Relaxed crystal structures

CaTiO3 (R-3), relaxed in r2SCAN+rVV10:
{"group": "R-3", "cell": {"a": 5.274, "c": 14.938}, "sites": [["Ca", "6c", 0, 0, 0.3634], ["Ti", "6c", 0, 0, 0.1497], ["O", "18f", 0.3231, 0.0555, 0.2417]]}

NaNbO3 (R-3), no spin, relaxed in r2SCAN+rVV10:
{"group": "R-3", "cell": {"a": 5.329, "c": 15.383}, "sites": [["Na", "6c", 0, 0, 0.3582], ["Nb", "6c", 0, 0, 0.1479], ["O", "18f", 0.3218, 0.0508, 0.2395]]}

LiNbO3 (R-3), no spin, relaxed in r2SCAN+rVV10:
{"group": "R-3", "cell": {"a": 5.193, "c": 14.092}, "sites": [["Li", "6c", 0, 0, 0.3571], ["Nb", "6c", 0, 0, 0.1435], ["O", "18f", 0.3166, 0.027, 0.245]]}

MgZnTi2O6 (R3), relaxed in r2SCAN+rVV10:
{"group": "R3", "cell": {"a": 5.051, "c": 13.837}, "sites": [["Mg", "3a", 0, 0, 0], ["Zn", "3a", 0, 0, 0.2846], ["Ti", "3a", 0, 0, 0.4993], ["Ti", "3a", 0, 0, 0.7894], ["O", "9b", 0.017, 0.6488, 0.0667], ["O", "9b", 0.0399, 0.3509, 0.5593]]}
